Relaxed structures from a DFT study of SiH3 adsorbed on Si-terminated C54-TiSi2(111) precovered with 10.3 Cl per nm²

They can include metastable forms and reference structures, such as a clean host or a free molecule. Learned potentials proposed many of the starting structures, and made any amorphous part.

A slab (Cl14H3Si49Ti24), relaxed in rev-vdW-DF2 with the first 30 atoms held:
90
Lattice="11.8869 0 0 -3.2621 11.4608 0 0 0 25" pbc="T T F"
Si 0.07 2.651 6
Si 6.014 2.651 6
Si 2.945 6.471 6
Si 8.889 6.471 6
Si -0.123 10.292 6
Si 5.82 10.292 6
Si 3.042 1.896 6.934
Si 8.986 1.896 6.934
Si -0.026 5.716 6.934
Si 5.917 5.716 6.934
Si 2.849 9.536 6.934
Si 8.792 9.536 6.934
Ti 5.072 0.384 7.256
Ti 11.016 0.384 7.256
Ti 2.004 4.204 7.256
Ti 7.947 4.204 7.256
Ti -1.065 8.024 7.256
Ti 4.879 8.024 7.256
Ti -0.968 3.448 8.19
Ti 4.975 3.448 8.19
Ti 1.907 7.269 8.19
Ti 7.85 7.269 8.19
Ti -1.162 11.089 8.19
Ti 4.782 11.089 8.19
Si 1.062 1.936 8.512
Si 7.005 1.936 8.512
Si 3.937 5.757 8.512
Si 9.88 5.757 8.512
Si 0.868 9.577 8.512
Si 6.812 9.577 8.512
Si 3.922 1.234 9.443
Si 9.956 1.21 9.427
Si 0.924 5.045 9.392
Si 6.909 5.028 9.433
Si -2.143 8.855 9.417
Si 3.759 8.821 9.451
Si 2.627 11.17 9.649
Si 2.864 3.521 9.69
Si 8.914 3.46 9.722
Si -0.18 7.278 9.655
Si 5.782 7.27 9.664
Si 8.637 11.105 9.692
Si 0.007 2.704 10.58
Si 6.111 2.786 10.639
Si 8.833 6.501 10.642
Si -0.238 10.292 10.563
Si 2.82 6.487 10.688
Si 5.845 10.358 10.697
Ti 7.713 8.728 10.948
Ti -1.061 4.977 10.974
Ti 4.86 5.018 11.006
Ti 1.99 1.131 11.187
Ti 8.067 1.224 11.165
Ti 1.791 8.791 11.25
Ti 4.727 8.022 11.823
Si 3.72 10.444 11.751
Si 4.073 2.728 11.892
Ti 7.953 4.192 11.941
Si 6.803 6.379 11.933
Ti -1.239 7.983 11.887
Ti 4.858 0.312 12.035
Ti 10.931 0.403 11.958
Ti 1.952 4.179 12.054
Si 0.752 6.455 12.054
Si -2.325 10.208 12.081
Si 10.056 2.792 12.242
Si 0.402 2.419 13.141
Si 6.723 1.747 13.169
Si 0.229 9.573 13.221
Si 9.621 5.521 13.318
Cl 6.726 8.103 13.323
Si 4.575 5.162 13.418
Cl 2.831 0.39 13.463
Cl 3.052 8.151 13.477
Si 8.963 0.66 13.669
Cl 1.379 5.629 14.009
Cl 8.491 10.713 14.041
Cl 9.654 7.578 14.101
Cl 6.935 3.583 14.278
Cl 3.523 3.374 14.367
Cl 5.677 0.522 14.599
Cl 5.096 10.307 14.583
Cl 0.667 2.219 15.23
Cl 10.297 4.787 15.162
Cl 0.489 9.316 15.282
Cl 9.275 1.681 15.46
Si 4.743 6.11 15.619
H 5.404 7.442 15.68
H 3.358 6.197 16.16
H 5.525 5.12 16.416

A slab (Cl14H3Si49Ti24), relaxed in rev-vdW-DF2 with the first 30 atoms held:
90
Lattice="11.8869 0 0 -3.2621 11.4608 0 0 0 25" pbc="T T F"
Si 0.07 2.651 6
Si 6.014 2.651 6
Si 2.945 6.471 6
Si 8.889 6.471 6
Si -0.123 10.292 6
Si 5.82 10.292 6
Si 3.042 1.896 6.934
Si 8.986 1.896 6.934
Si -0.026 5.716 6.934
Si 5.917 5.716 6.934
Si 2.849 9.536 6.934
Si 8.792 9.536 6.934
Ti 5.072 0.384 7.256
Ti 11.016 0.384 7.256
Ti 2.004 4.204 7.256
Ti 7.947 4.204 7.256
Ti -1.065 8.024 7.256
Ti 4.879 8.024 7.256
Ti -0.968 3.448 8.19
Ti 4.975 3.448 8.19
Ti 1.907 7.269 8.19
Ti 7.85 7.269 8.19
Ti -1.162 11.089 8.19
Ti 4.782 11.089 8.19
Si 1.062 1.936 8.512
Si 7.005 1.936 8.512
Si 3.937 5.757 8.512
Si 9.88 5.757 8.512
Si 0.868 9.577 8.512
Si 6.812 9.577 8.512
Si 9.939 1.217 9.447
Si 3.938 1.251 9.442
Si 0.956 5.024 9.441
Si 6.897 5.002 9.423
Si -2.131 8.858 9.419
Si 3.764 8.822 9.451
Si 5.762 7.29 9.644
Si 2.587 11.15 9.619
Si 2.943 3.485 9.721
Si 8.918 3.468 9.727
Si -0.163 7.251 9.672
Si 8.637 11.111 9.702
Si 0 2.685 10.574
Si -0.246 10.307 10.558
Si 6.023 2.717 10.68
Si 2.86 6.479 10.662
Si 8.879 6.505 10.686
Si 5.876 10.393 10.707
Ti 7.724 8.739 10.944
Ti 4.883 4.997 11.016
Ti -1.052 4.955 11.082
Ti 2.021 1.169 11.207
Ti 1.773 8.788 11.231
Ti 8.073 1.289 11.32
Si 3.731 10.448 11.682
Si 6.773 6.416 11.785
Ti 4.704 8.025 11.842
Ti 1.916 4.183 11.928
Ti 7.95 4.186 11.921
Ti -1.2 8.028 11.857
Ti 4.872 0.331 12.002
Ti 10.944 0.41 11.983
Si 0.782 6.477 11.968
Si 4.087 2.802 12.086
Si -2.313 10.218 12.093
Si 10.112 2.768 12.251
Si 0.48 2.408 13.148
Si 0.211 9.617 13.22
Cl 6.723 8.051 13.342
Si 6.567 1.728 13.376
Si 4.514 5.394 13.417
Cl 2.888 0.393 13.488
Si 10.286 5.503 13.508
Cl 2.975 8.155 13.473
Si 8.943 0.722 13.799
Cl 8.523 10.698 14.043
Cl -2.111 7.559 14.101
Cl 2.47 4.925 14.241
Cl 8.262 4.863 14.248
Cl 2.507 11.413 14.381
Cl 5.383 10.4 14.891
Cl 5.998 2.955 15.019
Cl 0.876 2.134 15.21
Cl -0.59 5.097 15.279
Cl 0.412 9.263 15.278
Cl 9.364 1.978 15.417
Si 5.097 6.128 15.635
H 6.548 6.327 15.892
H 4.37 7.414 15.851
H 4.544 5.09 16.551

A slab (Cl14H3Si49Ti24), relaxed in rev-vdW-DF2 with the first 30 atoms held:
90
Lattice="11.8869 0 0 -3.2621 11.4608 0 0 0 25" pbc="T T F"
Si 0.07 2.651 6
Si 6.014 2.651 6
Si 2.945 6.471 6
Si 8.889 6.471 6
Si -0.123 10.292 6
Si 5.82 10.292 6
Si 3.042 1.896 6.934
Si 8.986 1.896 6.934
Si -0.026 5.716 6.934
Si 5.917 5.716 6.934
Si 2.849 9.536 6.934
Si 8.792 9.536 6.934
Ti 5.072 0.384 7.256
Ti 11.016 0.384 7.256
Ti 2.004 4.204 7.256
Ti 7.947 4.204 7.256
Ti -1.065 8.024 7.256
Ti 4.879 8.024 7.256
Ti -0.968 3.448 8.19
Ti 4.975 3.448 8.19
Ti 1.907 7.269 8.19
Ti 7.85 7.269 8.19
Ti -1.162 11.089 8.19
Ti 4.782 11.089 8.19
Si 1.062 1.936 8.512
Si 7.005 1.936 8.512
Si 3.937 5.757 8.512
Si 9.88 5.757 8.512
Si 0.868 9.577 8.512
Si 6.812 9.577 8.512
Si 9.922 1.188 9.446
Si 0.929 5.031 9.406
Si 6.897 5.006 9.432
Si -2.137 8.847 9.407
Si 3.824 8.834 9.433
Si 4.002 1.209 9.475
Si -0.178 7.269 9.646
Si 8.886 3.436 9.711
Si 2.872 3.497 9.708
Si 5.805 7.25 9.676
Si 2.733 11.085 9.679
Si 8.629 11.102 9.714
Si -0.025 2.708 10.572
Si 8.842 6.521 10.623
Si -0.243 10.344 10.562
Si 2.883 6.526 10.737
Si 5.72 10.291 10.704
Si 6.038 2.695 10.756
Ti -1.072 4.991 11
Ti 4.9 5.043 11.037
Ti 1.724 8.785 10.954
Ti 7.744 8.761 10.955
Ti 8.009 1.117 11.216
Ti 1.948 1.174 11.21
Ti 4.795 8.056 11.829
Ti 4.899 0.362 11.871
Ti 7.911 4.165 11.917
Ti -1.211 7.975 11.86
Ti 10.878 0.364 11.962
Si 3.976 2.757 12.018
Si 6.886 6.399 11.99
Si 0.811 6.508 12.018
Si 3.557 10.263 12.04
Ti 1.924 4.211 12.056
Si -2.218 10.286 12.135
Si 9.978 2.738 12.173
H 1.76 1.312 13.023
Si 0.301 2.507 13.145
Si 0.523 9.548 13.116
Si 9.549 5.564 13.314
Cl 6.876 8.215 13.276
Si 2.979 0.247 13.475
H 4.542 0.925 13.527
Si 4.71 5.673 13.454
Si 6.554 1.259 13.593
Si 8.91 0.567 13.745
Cl 3.646 7.517 13.939
Cl 6.962 3.379 14.039
Cl 1.25 5.635 14.003
Cl -2.113 7.63 14.105
Cl 8.495 10.796 14.079
Cl 3.439 3.301 14.174
Cl 5.06 10.196 14.672
H 2.677 0.413 14.922
Cl 1.028 9.065 15.104
Cl 0.581 2.395 15.235
Cl 10.076 4.782 15.176
Cl 5.667 5.757 15.331
Cl 9.383 1.575 15.493
Cl 6.001 0.828 15.584

A slab (Cl14H3Si49Ti24), relaxed in rev-vdW-DF2 with the first 30 atoms held:
90
Lattice="11.8869 0 0 -3.2621 11.4608 0 0 0 25" pbc="T T F"
Si 0.07 2.651 6
Si 6.014 2.651 6
Si 2.945 6.471 6
Si 8.889 6.471 6
Si -0.123 10.292 6
Si 5.82 10.292 6
Si 3.042 1.896 6.934
Si 8.986 1.896 6.934
Si -0.026 5.716 6.934
Si 5.917 5.716 6.934
Si 2.849 9.536 6.934
Si 8.792 9.536 6.934
Ti 5.072 0.384 7.256
Ti 11.016 0.384 7.256
Ti 2.004 4.204 7.256
Ti 7.947 4.204 7.256
Ti -1.065 8.024 7.256
Ti 4.879 8.024 7.256
Ti -0.968 3.448 8.19
Ti 4.975 3.448 8.19
Ti 1.907 7.269 8.19
Ti 7.85 7.269 8.19
Ti -1.162 11.089 8.19
Ti 4.782 11.089 8.19
Si 1.062 1.936 8.512
Si 7.005 1.936 8.512
Si 3.937 5.757 8.512
Si 9.88 5.757 8.512
Si 0.868 9.577 8.512
Si 6.812 9.577 8.512
Si 3.942 1.244 9.45
Si 9.957 1.207 9.419
Si 0.938 5.023 9.399
Si -2.128 8.849 9.424
Si 3.758 8.813 9.443
Si 6.891 5.004 9.465
Si 2.621 11.174 9.635
Si 2.917 3.501 9.678
Si 8.908 3.453 9.734
Si -0.182 7.264 9.655
Si 5.788 7.263 9.681
Si 8.643 11.105 9.684
Si -0.03 2.665 10.564
Si 8.829 6.495 10.65
Si -0.231 10.314 10.559
Si 2.848 6.484 10.684
Si 5.876 10.363 10.687
Si 6.055 2.754 10.762
Ti 7.722 8.73 10.947
Ti -1.05 4.962 10.991
Ti 8.077 1.211 11.143
Ti 4.857 5.03 11.105
Ti 2.008 1.161 11.194
Ti 1.788 8.814 11.221
Si 3.74 10.431 11.696
Ti 4.726 8.015 11.837
Ti 1.816 4.187 11.85
Si 0.747 6.496 11.938
Ti -1.248 7.979 11.904
Ti 4.888 0.33 12.023
Ti 10.944 0.382 11.953
Si 3.972 2.78 11.998
Ti 7.995 4.196 11.972
Si 6.821 6.393 11.989
Si -2.307 10.213 12.069
Si 10.056 2.737 12.263
Si 0.43 2.441 13.127
Si 6.891 1.661 13.245
Si 0.225 9.579 13.212
Si 9.678 5.551 13.348
Cl 6.675 8.246 13.33
Cl 3.035 8.241 13.445
Cl 2.875 0.369 13.462
Si 9.003 0.471 13.749
Si 4.268 5.031 13.689
Cl 8.593 10.742 14.044
Cl 2.028 5.339 14.077
Cl 9.597 7.609 14.097
Cl 7.088 3.542 14.256
Cl 5.741 0.35 14.534
Cl 4.052 3.162 14.78
Cl -1.221 4.918 15.084
Cl 0.855 2.242 15.181
Cl 9.523 1.818 15.333
Cl 5.02 6.143 15.317
H 4.649 9.081 15.261
Cl 0.481 9.293 15.271
Si 5.314 10.377 15.538
H 6.67 10.112 16.102
H 4.506 11.134 16.534

A slab (Cl14H3Si49Ti24), relaxed in rev-vdW-DF2 with the first 30 atoms held:
90
Lattice="11.8869 0 0 -3.2621 11.4608 0 0 0 25" pbc="T T F"
Si 0.07 2.651 6
Si 6.014 2.651 6
Si 2.945 6.471 6
Si 8.889 6.471 6
Si -0.123 10.292 6
Si 5.82 10.292 6
Si 3.042 1.896 6.934
Si 8.986 1.896 6.934
Si -0.026 5.716 6.934
Si 5.917 5.716 6.934
Si 2.849 9.536 6.934
Si 8.792 9.536 6.934
Ti 5.072 0.384 7.256
Ti 11.016 0.384 7.256
Ti 2.004 4.204 7.256
Ti 7.947 4.204 7.256
Ti -1.065 8.024 7.256
Ti 4.879 8.024 7.256
Ti -0.968 3.448 8.19
Ti 4.975 3.448 8.19
Ti 1.907 7.269 8.19
Ti 7.85 7.269 8.19
Ti -1.162 11.089 8.19
Ti 4.782 11.089 8.19
Si 1.062 1.936 8.512
Si 7.005 1.936 8.512
Si 3.937 5.757 8.512
Si 9.88 5.757 8.512
Si 0.868 9.577 8.512
Si 6.812 9.577 8.512
Si 9.93 1.204 9.422
Si 0.874 5.022 9.445
Si 6.884 5.035 9.414
Si -2.132 8.849 9.4
Si 3.822 8.825 9.434
Si 3.977 1.253 9.456
Si 8.63 11.092 9.65
Si 2.862 3.526 9.65
Si 8.832 3.456 9.692
Si -0.206 7.304 9.708
Si 5.823 7.266 9.732
Si 2.706 11.094 9.662
Si -0.053 2.626 10.575
Si 6.011 2.746 10.576
Si 8.831 6.506 10.58
Si -0.241 10.365 10.648
Si 2.947 6.52 10.746
Si 5.772 10.317 10.653
Ti 7.919 1.093 10.973
Ti 7.757 8.765 10.982
Ti 1.753 8.851 10.984
Ti 4.984 5.053 11.133
Ti -1.064 4.924 11.184
Ti 2.024 1.196 11.264
Ti 5.049 0.577 11.833
Ti 10.849 0.321 11.894
Si 3.928 2.849 11.882
Si 3.729 10.18 11.913
Ti 1.778 4.124 11.951
Ti 7.859 4.153 11.964
Si 0.924 6.581 11.999
Ti 4.814 7.931 11.999
Si 9.767 2.548 12.108
Ti -1.096 8.026 12.101
Si -2.321 10.261 12.058
Si 6.966 6.553 12.28
Si 9.189 6.224 13.139
Si 0.453 1.913 13.23
Si 5.838 3.186 13.156
Si 1.103 9.776 13.178
Si 6.599 9.268 13.286
Cl 7.01 0.366 13.396
Cl 3.267 0.392 13.476
Cl -0.189 4.131 13.472
Si 4.73 5.658 13.721
Cl 8.817 3.052 14.102
Cl 0.399 7.024 14.101
Cl -1.783 9.426 14.082
Cl 6.665 11.318 14.116
Cl 2.73 4.595 14.222
Cl 3.739 7.645 14.189
Cl 7.185 8.485 15.147
Cl 5.543 2.597 15.188
Cl 9.424 6.029 15.233
Cl 1.636 9.863 15.193
Cl 0.797 1.674 15.281
Si 5.506 5.623 16.014
H 6.883 5.099 16.195
H 5.388 7.005 16.547
H 4.488 4.785 16.709

A slab (Cl14Si48Ti24), relaxed in rev-vdW-DF2 with the first 30 atoms held:
86
Lattice="11.8869 0 0 -3.2621 11.4608 0 0 0 25" pbc="T T F"
Si 0.07 2.651 6
Si 6.014 2.651 6
Si 2.945 6.471 6
Si 8.889 6.471 6
Si -0.123 10.292 6
Si 5.82 10.292 6
Si 3.042 1.896 6.934
Si 8.986 1.896 6.934
Si -0.026 5.716 6.934
Si 5.917 5.716 6.934
Si 2.849 9.536 6.934
Si 8.792 9.536 6.934
Ti 5.072 0.384 7.256
Ti 11.016 0.384 7.256
Ti 2.004 4.204 7.256
Ti 7.947 4.204 7.256
Ti -1.065 8.024 7.256
Ti 4.879 8.024 7.256
Ti -0.968 3.448 8.19
Ti 4.975 3.448 8.19
Ti 1.907 7.269 8.19
Ti 7.85 7.269 8.19
Ti -1.162 11.089 8.19
Ti 4.782 11.089 8.19
Si 1.062 1.936 8.512
Si 7.005 1.936 8.512
Si 3.937 5.757 8.512
Si 9.88 5.757 8.512
Si 0.868 9.577 8.512
Si 6.812 9.577 8.512
Si 9.939 1.198 9.426
Si 0.956 5.013 9.411
Si 6.908 5.004 9.449
Si -2.126 8.851 9.427
Si 3.961 1.244 9.462
Si 3.769 8.825 9.466
Si 8.905 3.444 9.725
Si 2.952 3.482 9.729
Si -0.178 7.251 9.659
Si 5.784 7.259 9.684
Si 8.636 11.106 9.688
Si 2.653 11.161 9.688
Si -0.025 2.663 10.563
Si 8.843 6.504 10.642
Si -0.221 10.319 10.567
Si 5.981 2.748 10.701
Si 2.826 6.471 10.66
Si 5.807 10.349 10.706
Ti 7.713 8.734 10.946
Ti -1.053 4.954 10.975
Ti 4.872 5.052 11.028
Ti 2.014 1.177 11.205
Ti 8.027 1.223 11.159
Ti 1.801 8.804 11.258
Ti 1.821 4.166 11.881
Si 0.739 6.473 11.946
Ti -1.239 7.981 11.912
Ti 4.69 7.982 11.856
Si 3.714 10.448 11.863
Ti 10.926 0.384 11.954
Ti 7.974 4.188 11.955
Si 6.848 6.383 11.959
Ti 4.863 0.389 12.06
Si -2.318 10.216 12.07
Si 10.061 2.764 12.241
Si 4.067 2.895 12.167
Si 0.423 2.421 13.137
Si 6.753 1.791 13.198
Si 0.22 9.592 13.236
Si 9.659 5.516 13.33
Cl 6.722 8.106 13.329
Si 4.263 5.385 13.398
Cl 2.836 0.382 13.471
Cl 2.926 8.029 13.496
Si 8.967 0.655 13.639
Cl 8.484 10.709 14.039
Cl 9.642 7.571 14.112
Cl 2.28 4.952 14.224
Cl 6.985 3.609 14.264
Cl 4.979 10.29 14.491
Cl 5.666 0.616 14.639
Cl -1.267 4.82 15.062
Cl 0.808 2.173 15.203
Cl 5.07 5.925 15.26
Cl 0.479 9.348 15.297
Cl 9.331 1.633 15.445
